Relaxed structures: I4mm BaSrTi2O6(110) [perovskite (100)] on F-43m BN(100)

2 cells of BaSrTi2O6(110) on 10 of BN(100), with [001] along [02-1]; the film is strained by +2.4% and +1.8% in the plane and −1.1% along its normal. The learned potential PET-MAD placed the film on the substrate, for up to three pairs of terminations. DFT then relaxed up to 6 Å on each side of the interface, with the rest of the substrate held and the rest of the film rigid, and the same atoms of each slab alone.

The strained slab of I4mm BaSrTi2O6(110) [perovskite (100)] alone (10 Ba, 60 O, 10 Sr and 20 Ti atoms), relaxed in r2SCAN+rVV10:
100
Lattice="-2.5531 7.6592 0 -7.6592 -2.5531 0 0 0 30.72" pbc="T T F"
O -7.228 -0.504 6.633
O -3.36 0.793 6.628
O -5.858 2.042 6.624
O -8.467 3.347 6.628
O -2.019 3.274 6.636
O -4.675 4.603 6.634
O -7.125 5.828 6.638
O -3.306 7.148 6.625
Ti -7.923 1.169 6.722
Ti -4.09 2.457 6.723
Ti -9.197 5.011 6.723
Ti -5.369 6.277 6.723
Sr -1.515 1.223 8.396
Sr -6.62 3.777 8.391
Ba -5.324 -0.014 8.489
Ba -2.771 5.092 8.489
O -7.814 1.383 8.556
O -4.011 2.623 8.56
O -9.118 5.177 8.56
O -5.26 6.49 8.557
O -7.216 -0.541 10.515
O -3.4 0.729 10.51
Ti -7.923 1.169 10.526
O -5.885 1.97 10.516
Ti -4.096 2.442 10.528
O -8.506 3.282 10.51
O -2.057 3.259 10.507
O -4.662 4.565 10.515
Ti -9.201 4.995 10.528
O -7.163 5.812 10.507
Ti -5.37 6.275 10.526
O -3.332 7.076 10.516
Sr -5.343 -0.071 12.445
O -7.85 1.345 12.45
Ba -1.498 1.252 12.445
O -3.988 2.652 12.45
Ba -6.604 3.805 12.445
Sr -2.79 5.035 12.445
O -9.094 5.206 12.45
O -5.297 6.451 12.45
O -7.215 -0.549 14.395
O -3.386 0.727 14.402
Ti -7.918 1.183 14.394
O -5.888 1.976 14.396
Ti -4.088 2.46 14.394
O -8.492 3.28 14.402
O -2.059 3.252 14.402
O -4.662 4.557 14.395
Ti -9.194 5.013 14.394
O -7.165 5.805 14.402
Ti -5.365 6.289 14.394
O -3.335 7.082 14.396
Ba -5.328 -0.024 16.347
Sr -1.513 1.205 16.346
Sr -6.619 3.758 16.346
Ba -2.775 5.082 16.347
O -7.817 1.376 16.351
O -4.021 2.622 16.351
O -9.127 5.175 16.351
O -5.264 6.482 16.351
O -7.215 -0.549 18.303
O -3.385 0.727 18.296
Ti -7.918 1.183 18.295
O -5.889 1.975 18.303
Ti -4.089 2.46 18.295
O -8.492 3.28 18.296
O -2.059 3.253 18.298
O -4.662 4.557 18.303
Ti -9.195 5.013 18.295
O -7.165 5.806 18.298
Ti -5.365 6.29 18.295
O -3.336 7.081 18.303
Sr -5.35 -0.077 20.209
Ba -1.498 1.248 20.197
O -7.852 1.331 20.235
O -3.973 2.68 20.226
Ba -6.605 3.802 20.197
Sr -2.797 5.029 20.209
O -9.079 5.232 20.226
O -5.299 6.437 20.235
O -7.234 -0.579 22.234
O -3.413 0.695 22.174
Ti -7.91 1.193 22.232
O -5.903 1.94 22.165
Ti -4.083 2.464 22.23
O -8.52 3.248 22.174
O -2.076 3.221 22.241
O -4.681 4.528 22.234
Ti -9.189 5.018 22.23
O -7.182 5.774 22.241
Ti -5.357 6.299 22.232
O -3.35 7.046 22.165
Sr -1.528 1.175 23.811
Sr -6.634 3.728 23.811
Ba -5.335 -0.043 24.093
O -7.786 1.436 24.098
O -4.034 2.59 24.105
O -9.14 5.143 24.105
Ba -2.782 5.063 24.093
O -5.233 6.542 24.098
